Relaxed structures: Pnnm PtO2(100) on Fm-3m TbN(100)

5 cells of PtO2(100) on 6 of TbN(100), with [012] along [01-3]; the film is strained by +3.1% and −1.4% in the plane and −1.3% along its normal. The learned potential PET-MAD placed the film on the substrate, for up to three pairs of terminations. DFT then relaxed up to 6 Å on each side of the interface, with the rest of the substrate held and the rest of the film rigid, and the same atoms of each slab alone.

The interface (54 N, 100 O, 50 Pt and 54 Tb atoms), relaxed in r2SCAN+rVV10:
258
Lattice="3.4758 6.9516 0 -6.9516 6.9516 0 0 0 57.6" pbc="T T F"
Tb 0 3.474 7.259
N -1.743 5.21 7.292
N 1.733 5.21 7.292
Tb -3.476 6.95 7.259
Tb 0 6.95 7.259
Tb 3.476 6.95 7.259
N -5.219 8.686 7.292
N -1.743 8.686 7.292
N 1.733 8.686 7.292
Tb -3.476 10.425 7.259
Tb 0 10.425 7.259
N -1.743 12.162 7.292
Tb -1.734 1.739 9.632
N -0.005 3.474 9.615
Tb -5.21 5.214 9.632
Tb -1.734 5.214 9.632
Tb 1.742 5.214 9.632
N -3.481 6.95 9.615
N -0.005 6.95 9.615
N 3.47 6.95 9.615
Tb -5.21 8.69 9.632
Tb -1.734 8.69 9.632
N -3.481 10.426 9.615
N -0.006 10.426 9.615
Tb 0 0 12.075
N -1.738 1.738 12.075
Tb -3.476 3.476 12.075
Tb 0 3.476 12.075
N -5.214 5.214 12.075
N -1.738 5.214 12.075
N 1.738 5.214 12.075
Tb -3.476 6.952 12.075
Tb 0 6.952 12.075
N -5.214 8.689 12.075
N -1.738 8.69 12.075
Tb -3.476 10.427 12.075
N 0 0 14.533
Tb -1.738 1.738 14.533
N -3.476 3.476 14.533
N 0 3.476 14.533
Tb -5.214 5.214 14.533
Tb -1.738 5.214 14.533
Tb 1.738 5.214 14.533
N -3.476 6.952 14.533
N 0 6.952 14.533
Tb -5.214 8.689 14.533
Tb -1.738 8.69 14.533
N -3.476 10.427 14.533
Tb 0 0 16.99
N -1.738 1.738 16.99
Tb -3.476 3.476 16.99
Tb 0 3.476 16.99
N -5.214 5.214 16.99
N -1.738 5.214 16.99
N 1.738 5.214 16.99
Tb -3.476 6.952 16.99
Tb 0 6.952 16.99
N -5.214 8.689 16.99
N -1.738 8.69 16.99
Tb -3.476 10.427 16.99
N 0 0 19.448
Tb -1.738 1.738 19.448
N -3.476 3.476 19.448
N 0 3.476 19.448
Tb -5.214 5.214 19.448
Tb -1.738 5.214 19.448
Tb 1.738 5.214 19.448
N -3.476 6.952 19.448
N 0 6.952 19.448
Tb -5.214 8.689 19.448
Tb -1.738 8.69 19.448
N -3.476 10.427 19.448
Tb 0 0 21.906
N -1.738 1.738 21.906
Tb -3.476 3.476 21.906
Tb 0 3.476 21.906
N -5.214 5.214 21.906
N -1.738 5.214 21.906
N 1.738 5.214 21.906
Tb -3.476 6.952 21.906
Tb 0 6.952 21.906
N -5.214 8.689 21.906
N -1.738 8.69 21.906
Tb -3.476 10.427 21.906
N 0.039 3.472 24.335
N -3.44 6.965 24.296
N -0.03 6.965 24.341
Tb 1.732 8.662 24.329
N -3.501 10.426 24.32
N -0.011 10.397 24.348
Tb -1.765 12.144 24.315
N -3.468 13.887 24.336
Tb -1.698 5.226 24.36
Tb 1.743 5.199 24.393
Tb -5.202 8.716 24.369
Tb -1.77 8.697 24.399
N -5.11 5.119 26.512
N 1.715 8.619 26.533
N -1.654 5.16 26.654
N 1.761 5.375 26.738
Tb -3.512 6.925 26.742
N -5.235 8.595 26.716
Tb -3.414 3.492 26.776
Tb -6.924 6.952 26.822
Tb 0.002 3.397 26.899
N -1.975 8.779 26.93
Tb 0.015 6.924 26.972
Tb -3.49 10.517 27.18
O -2.724 12.343 28.577
O -1.177 2.634 28.769
O 1.526 3.829 28.837
O -0.318 8.096 28.849
O -3.213 6.6 28.883
Pt -2.236 8.305 29.322
Pt 2.427 5.537 29.398
Pt -5.117 6.959 29.429
Pt 0.438 9.82 29.495
Pt -0.317 4.203 29.604
O -0.106 0.334 29.944
O -1.484 10.117 29.927
O -2.191 4.564 30.047
O -4.186 8.642 29.962
O 0.555 5.915 30.059
O 0.318 2.979 31.089
O -4.604 5.835 31.053
O -1.811 7.282 31.101
O 1.045 8.538 31.113
O -3.876 11.412 31.058
Pt -4.732 9.676 31.631
Pt -1.991 11.089 31.629
Pt -0.576 1.3 31.668
Pt -2.709 5.566 31.671
Pt 0.09 6.925 31.696
O -3.567 3.823 32.244
O -5.604 7.972 32.249
O -0.824 5.215 32.275
O 1.99 6.558 32.261
O -2.851 9.39 32.258
O 1.652 3.802 33.249
O -1.121 2.403 33.278
O -3.217 6.602 33.293
O -0.431 7.986 33.304
O -2.513 12.151 33.266
Pt -0.245 4.115 33.86
Pt 2.542 5.502 33.863
Pt -5.103 6.904 33.869
Pt -2.325 8.301 33.873
Pt 0.455 9.687 33.864
O -0.048 0.26 34.461
O -2.134 4.431 34.461
O 0.647 5.821 34.461
O -4.219 8.601 34.461
O -1.438 9.992 34.461
O 0.302 3.042 35.466
O -4.564 5.823 35.466
O -1.784 7.213 35.466
O 0.997 8.603 35.466
O -3.869 11.384 35.466
Pt -0.585 1.339 36.073
Pt -2.671 5.51 36.073
Pt 0.11 6.9 36.073
Pt -4.756 9.681 36.073
Pt -1.976 11.071 36.073
O -3.559 3.809 36.684
O -0.778 5.199 36.684
O 2.002 6.59 36.684
O -5.645 7.98 36.684
O -2.864 9.37 36.684
O -1.125 2.417 37.686
O 1.655 3.808 37.686
O -3.211 6.588 37.686
O -0.43 7.979 37.686
O -2.516 12.149 37.686
Pt -0.238 4.119 38.296
Pt 2.542 5.509 38.296
Pt -5.104 6.9 38.296
Pt -2.324 8.29 38.296
Pt 0.457 9.68 38.296
O -0.048 0.26 38.904
O -2.134 4.431 38.904
O 0.647 5.821 38.904
O -4.219 8.601 38.904
O -1.438 9.992 38.904
O 0.302 3.042 39.91
O -4.564 5.823 39.91
O -1.784 7.213 39.91
O 0.997 8.603 39.91
O -3.869 11.384 39.91
Pt -0.585 1.339 40.517
Pt -2.671 5.51 40.517
Pt 0.11 6.9 40.517
Pt -4.756 9.681 40.517
Pt -1.976 11.071 40.517
O -3.559 3.809 41.128
O -0.778 5.199 41.128
O 2.002 6.59 41.128
O -5.645 7.98 41.128
O -2.864 9.37 41.128
O -1.125 2.417 42.13
O 1.655 3.808 42.13
O -3.211 6.588 42.13
O -0.43 7.979 42.13
O -2.516 12.149 42.13
Pt -0.238 4.119 42.74
Pt 2.542 5.509 42.74
Pt -5.104 6.9 42.74
Pt -2.324 8.29 42.74
Pt 0.457 9.68 42.74
O -0.048 0.26 43.348
O -2.134 4.431 43.348
O 0.647 5.821 43.348
O -4.219 8.601 43.348
O -1.438 9.992 43.348
O 0.302 3.042 44.353
O -4.564 5.823 44.353
O -1.784 7.213 44.353
O 0.997 8.603 44.353
O -3.869 11.384 44.353
Pt -0.585 1.339 44.961
Pt -2.671 5.51 44.961
Pt 0.11 6.9 44.961
Pt -4.756 9.681 44.961
Pt -1.976 11.071 44.961
O -3.562 3.819 45.586
O -0.782 5.209 45.586
O 1.999 6.599 45.586
O -5.648 7.99 45.586
O -2.867 9.38 45.586
O -1.123 2.418 46.562
O 1.658 3.808 46.562
O -3.209 6.589 46.562
O -0.428 7.979 46.562
O -2.513 12.15 46.562
Pt -0.236 4.119 47.189
Pt 2.545 5.509 47.189
Pt -5.102 6.899 47.189
Pt -2.321 8.29 47.189
Pt 0.459 9.68 47.189
O -0.049 0.267 47.812
O -2.134 4.439 47.812
O 0.646 5.829 47.812
O -4.22 8.609 47.812
O -1.439 10 47.812
O 0.29 3.074 48.801
O -4.576 5.855 48.801
O -1.796 7.245 48.801
O 0.985 8.635 48.801
O -3.881 11.416 48.801
Pt -0.588 1.35 49.379
Pt -2.673 5.521 49.379
Pt 0.107 6.912 49.379
Pt -4.759 9.692 49.379
Pt -1.978 11.083 49.379
O -3.677 4.058 50.215
O -0.896 5.448 50.215
O 1.885 6.838 50.215
O -5.762 8.229 50.215
O -2.982 9.619 50.215

The strained slab of Pnnm PtO2(100) alone (100 O and 50 Pt atoms), relaxed in r2SCAN+rVV10:
150
Lattice="3.4758 6.9516 0 -6.9516 6.9516 0 0 0 35.84" pbc="T T F"
O -1.263 2.698 7.08
O 1.518 4.087 7.079
O -3.348 6.869 7.079
O -0.567 8.259 7.08
O -2.653 12.43 7.08
Pt -0.233 4.116 7.965
Pt 2.547 5.506 7.965
Pt -5.099 6.897 7.965
Pt -2.319 8.287 7.965
Pt 0.461 9.677 7.966
O -0.043 0.258 8.557
O -2.128 4.43 8.558
O 0.652 5.82 8.558
O -4.213 8.601 8.558
O -1.433 9.99 8.558
O 0.322 3.005 9.542
O -4.544 5.785 9.542
O -1.764 7.176 9.542
O 1.017 8.566 9.543
O -3.849 11.346 9.542
Pt -0.571 1.314 10.158
Pt -2.656 5.485 10.158
Pt 0.124 6.876 10.158
Pt -4.742 9.656 10.158
Pt -1.961 11.046 10.158
O -3.549 3.794 10.775
O -0.768 5.184 10.775
O 2.012 6.574 10.775
O -5.635 7.964 10.775
O -2.854 9.355 10.775
O -1.116 2.405 11.765
O 1.665 3.795 11.766
O -3.201 6.576 11.765
O -0.421 7.966 11.766
O -2.506 12.137 11.766
Pt -0.225 4.098 12.374
Pt 2.556 5.489 12.374
Pt -5.091 6.879 12.374
Pt -2.311 8.27 12.374
Pt 0.47 9.66 12.374
O -0.033 0.238 12.97
O -2.119 4.409 12.97
O 0.662 5.799 12.97
O -4.204 8.579 12.97
O -1.423 9.97 12.97
O 0.317 3.02 13.975
O -4.549 5.801 13.975
O -1.768 7.191 13.975
O 1.012 8.581 13.975
O -3.854 11.362 13.975
Pt -0.57 1.317 14.582
Pt -2.656 5.488 14.582
Pt 0.125 6.878 14.582
Pt -4.741 9.659 14.582
Pt -1.961 11.049 14.582
O -3.544 3.787 15.193
O -0.763 5.177 15.193
O 2.017 6.568 15.193
O -5.63 7.958 15.193
O -2.849 9.348 15.193
O -1.11 2.395 16.195
O 1.67 3.786 16.195
O -3.196 6.566 16.195
O -0.415 7.956 16.195
O -2.501 12.127 16.195
Pt -0.223 4.097 16.805
Pt 2.558 5.487 16.805
Pt -5.089 6.878 16.805
Pt -2.309 8.268 16.805
Pt 0.472 9.658 16.805
O -0.033 0.238 17.413
O -2.119 4.409 17.413
O 0.662 5.799 17.413
O -4.204 8.579 17.413
O -1.423 9.97 17.413
O 0.317 3.02 18.419
O -4.549 5.801 18.419
O -1.768 7.191 18.419
O 1.012 8.581 18.419
O -3.854 11.362 18.419
Pt -0.57 1.317 19.026
Pt -2.656 5.488 19.026
Pt 0.125 6.878 19.026
Pt -4.741 9.659 19.026
Pt -1.961 11.049 19.026
O -3.544 3.787 19.637
O -0.763 5.177 19.637
O 2.017 6.568 19.637
O -5.63 7.958 19.637
O -2.849 9.348 19.637
O -1.11 2.395 20.639
O 1.67 3.786 20.639
O -3.196 6.566 20.639
O -0.415 7.956 20.639
O -2.501 12.127 20.639
Pt -0.223 4.097 21.249
Pt 2.558 5.487 21.249
Pt -5.089 6.878 21.249
Pt -2.309 8.268 21.249
Pt 0.472 9.658 21.249
O -0.033 0.238 21.857
O -2.119 4.409 21.857
O 0.662 5.799 21.857
O -4.204 8.579 21.857
O -1.423 9.97 21.857
O 0.317 3.02 22.862
O -4.549 5.801 22.862
O -1.768 7.191 22.862
O 1.012 8.581 22.862
O -3.854 11.362 22.862
Pt -0.57 1.317 23.47
Pt -2.656 5.488 23.47
Pt 0.125 6.878 23.47
Pt -4.741 9.659 23.47
Pt -1.961 11.049 23.47
O -3.547 3.797 24.095
O -0.767 5.187 24.095
O 2.014 6.577 24.095
O -5.633 7.968 24.095
O -2.852 9.358 24.095
O -1.108 2.396 25.071
O 1.673 3.787 25.071
O -3.193 6.567 25.071
O -0.413 7.957 25.071
O -2.498 12.128 25.071
Pt -0.221 4.097 25.698
Pt 2.56 5.487 25.698
Pt -5.087 6.877 25.698
Pt -2.306 8.268 25.698
Pt 0.474 9.658 25.698
O -0.034 0.245 26.321
O -2.119 4.417 26.321
O 0.661 5.807 26.321
O -4.205 8.587 26.321
O -1.424 9.978 26.321
O 0.305 3.052 27.31
O -4.561 5.833 27.31
O -1.781 7.223 27.31
O 1 8.613 27.31
O -3.866 11.394 27.31
Pt -0.573 1.328 27.888
Pt -2.658 5.499 27.888
Pt 0.122 6.89 27.888
Pt -4.744 9.67 27.888
Pt -1.963 11.061 27.888
O -3.662 4.035 28.724
O -0.881 5.426 28.724
O 1.899 6.816 28.724
O -5.747 8.207 28.724
O -2.967 9.597 28.724
